Relaxed point defects in SiC (P63mc)

Each is one defect in a periodic cell, named by the atoms that it adds and removes. Nearby atoms may have rearranged, and its site needn't be the most stable one. Unless it was free, the lattice is the bulk crystal's, which may come from another functional.

One Si vacancy (C48Si47), relaxed in r2SCAN:
95
Lattice="0 0 -10.0964 0 -10.6533 0 -9.226 5.3266 0" pbc="T T T"
Si -3.086 -8.859 -10.085
Si -1.556 -6.221 -10.089
Si -3.073 -3.55 -10.095
Si -6.14 -3.533 -10.085
Si -7.67 -0.894 -10.089
Si -1.525 -0.898 -10.083
Si -6.153 1.776 -10.095
Si -7.701 4.428 -10.083
C -4.615 -6.215 -8.201
C -1.544 -6.214 -8.2
C -3.075 -3.553 -8.201
C 0 -3.554 -8.201
C -6.143 -3.549 -8.196
C -7.682 -0.887 -8.2
C -4.611 -0.888 -8.201
C -1.539 -0.898 -8.196
C -6.151 1.774 -8.201
C -3.083 1.778 -8.196
C -7.687 4.429 -8.196
C 0 -8.889 -8.013
Si -3.078 -7.102 -7.57
Si 0 -7.087 -7.585
Si -7.67 -4.452 -7.58
Si -4.609 -4.441 -7.572
Si -1.538 -4.437 -7.574
Si -6.148 -1.776 -7.57
Si -3.078 -1.78 -7.572
Si 0 -1.78 -7.568
Si -7.688 0.889 -7.574
Si -4.617 0.886 -7.572
Si -1.556 0.875 -7.58
Si -6.148 3.547 -7.572
C -3.078 -7.101 -5.679
C 0 -7.097 -5.673
C -7.68 -4.444 -5.669
C -4.61 -4.44 -5.677
C -1.538 -4.438 -5.679
C -6.148 -1.775 -5.679
C -3.077 -1.778 -5.677
C 0 -1.779 -5.676
C -7.688 0.889 -5.679
C -4.616 0.887 -5.677
C -1.546 0.882 -5.669
C -6.149 3.549 -5.677
Si 0 -8.881 -5.059
Si -1.543 -6.212 -5.054
Si -6.145 -3.549 -5.052
Si -7.683 -0.885 -5.054
Si -1.539 -0.894 -5.05
Si -3.081 1.778 -5.052
Si -7.687 4.433 -5.05
Si -4.614 -6.214 -5.048
Si -3.075 -3.552 -5.049
Si 0 -3.553 -5.049
Si -4.612 -0.887 -5.048
Si -6.151 1.775 -5.049
C -3.08 -8.871 -3.161
C -4.616 -6.211 -3.151
C -1.545 -6.213 -3.164
C 0 -3.553 -3.152
C -6.146 -3.545 -3.161
C -3.075 -3.55 -3.153
C -7.681 -0.886 -3.164
C -4.61 -0.885 -3.151
C -1.535 -0.891 -3.159
C -6.151 1.777 -3.153
C -7.691 4.436 -3.159
C 0 -8.877 -3.142
Si -3.078 -7.1 -2.529
Si 0 -7.096 -2.541
Si -7.684 -4.436 -2.534
Si -4.614 -4.435 -2.526
Si -1.538 -4.441 -2.527
Si -6.148 -1.774 -2.529
Si -3.072 -1.774 -2.526
Si 0 -1.775 -2.527
Si -7.688 0.886 -2.527
Si -4.612 0.891 -2.526
Si -1.542 0.891 -2.534
Si -6.154 3.553 -2.526
C 0 -6.92 -0.698
C -7.527 -4.524 -0.684
C -1.7 0.803 -0.684
C -3.085 -7.097 -0.63
C -4.604 -4.435 -0.628
C -1.541 -4.436 -0.629
C -6.141 -1.77 -0.63
C -3.075 -1.779 -0.628
C 0 -1.782 -0.628
C -7.685 0.891 -0.629
C -4.622 0.892 -0.628
C -6.151 3.548 -0.628
Si -4.62 -6.209 -0.002
Si 0 -3.558 -0.002
Si -4.606 -0.882 -0.002
